Relaxed surfaces of NiZnSb2F16 (P21/c)

Miller indices refer to the conventional cell with roughly a = 5.0 Å, b = 5.0 Å, c = 21.0 Å, beta = 91.2°. A slab's termination, or an adsorbate's site, needn't be the most stable one. Unless it was free, the lattice is the bulk crystal's, which may come from another functional.

A (001) slab (32 F, 2 Ni, 4 Sb and 2 Zn atoms), relaxed in r2SCAN+rVV10:
40
Lattice="5.001 0 0 0 5.0273 0 0 0 33.8356" pbc="T T F"
F 3.146 2.602 7.092
F 4.699 4.941 7.374
Sb 3.825 3.686 8.422
F 2.334 4.782 8.624
F 0.385 2.726 8.75
F 3.063 2.548 9.821
F 4.452 4.91 10.031
F 0.818 1.509 11.314
F 1.489 4.152 11.325
Zn 2.5 2.508 11.727
Ni 0 5.022 11.736
F 3.512 0.865 12.142
F 4.18 3.509 12.154
F 0.546 0.106 13.44
F 1.941 2.469 13.632
F 4.616 2.294 14.685
F 2.659 0.242 14.844
Sb 1.175 1.346 15.041
F 0.297 0.101 16.101
F 1.873 2.479 16.324
F 4.374 2.662 17.512
F 2.797 0.013 17.734
Sb 3.676 3.794 18.794
F 0.159 4.898 18.991
F 2.115 2.847 19.151
F 4.441 2.672 20.204
F 3.047 0.008 20.395
F 1.68 1.632 21.682
F 1.011 4.276 21.693
Ni 2.5 0.119 22.1
Zn 0 2.633 22.109
F 3.989 0.988 22.51
F 3.319 3.632 22.522
F 1.952 0.231 23.805
F 0.562 2.593 24.014
F 2.885 2.415 25.085
F 4.834 0.359 25.212
Sb 1.325 1.455 25.413
F 2.198 0.2 26.462
F 0.646 2.539 26.744

A (001) slab (64 F, 4 Ni, 8 Sb and 4 Zn atoms), relaxed in r2SCAN+rVV10 with the first 44 atoms held:
80
Lattice="5.001 0 0 0 5.0273 0 0 0 54.5755" pbc="T T F"
F 0.293 0.101 16.1
F 1.868 2.48 16.326
F 4.369 2.661 17.51
F 2.794 0.012 17.736
Sb 3.672 3.792 18.794
F 0.156 4.896 18.991
F 2.112 2.845 19.151
F 4.439 2.667 20.2
F 3.046 0.003 20.397
F 1.681 1.627 21.683
F 1.011 4.271 21.696
Ni 2.501 0.114 22.103
Zn 0 2.627 22.103
F 3.99 0.983 22.509
F 3.32 3.627 22.523
F 1.955 0.224 23.809
F 0.562 2.587 24.005
F 2.889 2.409 25.055
F 4.845 0.359 25.214
Sb 1.329 1.462 25.412
F 2.207 0.215 26.47
F 0.632 2.594 26.696
F 3.133 2.774 27.88
F 4.708 0.126 28.106
Sb 3.829 3.906 29.164
F 2.344 5.009 29.361
F 0.389 2.959 29.521
F 3.063 2.781 30.57
F 4.456 0.117 30.767
F 0.819 1.74 32.053
F 1.49 4.385 32.066
Ni 0 0.227 32.473
Zn 2.501 2.741 32.473
F 3.511 1.097 32.879
F 4.182 3.741 32.893
F 0.545 0.337 34.178
F 1.938 2.701 34.375
F 4.612 2.523 35.425
F 2.657 0.472 35.584
Sb 1.172 1.575 35.782
F 0.293 0.328 36.839
F 1.868 2.707 37.066
F 4.369 2.888 38.25
F 2.794 0.239 38.476
F 3.146 2.602 7.092
F 4.699 4.941 7.374
Sb 3.825 3.686 8.422
F 2.334 4.782 8.624
F 0.385 2.726 8.75
F 3.063 2.548 9.821
F 4.452 4.91 10.031
F 0.818 1.509 11.314
F 1.489 4.152 11.325
Zn 2.5 2.508 11.727
Ni 0 5.022 11.736
F 3.512 0.865 12.142
F 4.18 3.509 12.154
F 0.547 0.106 13.44
F 1.941 2.469 13.632
F 4.616 2.294 14.685
F 2.659 0.242 14.844
Sb 1.175 1.346 15.041
Sb 3.676 4.021 39.534
F 0.159 0.098 39.731
F 2.115 3.074 39.89
F 4.441 2.899 40.944
F 3.047 0.235 41.135
F 1.68 1.859 42.421
F 1.011 4.503 42.433
Ni 2.5 0.346 42.84
Zn 0 2.86 42.848
F 3.989 1.215 43.25
F 3.319 3.859 43.262
F 1.952 0.458 44.545
F 0.562 2.82 44.754
F 2.885 2.642 45.825
F 4.834 0.586 45.952
Sb 1.325 1.682 46.153
F 2.198 0.427 47.201
F 0.646 2.766 47.484
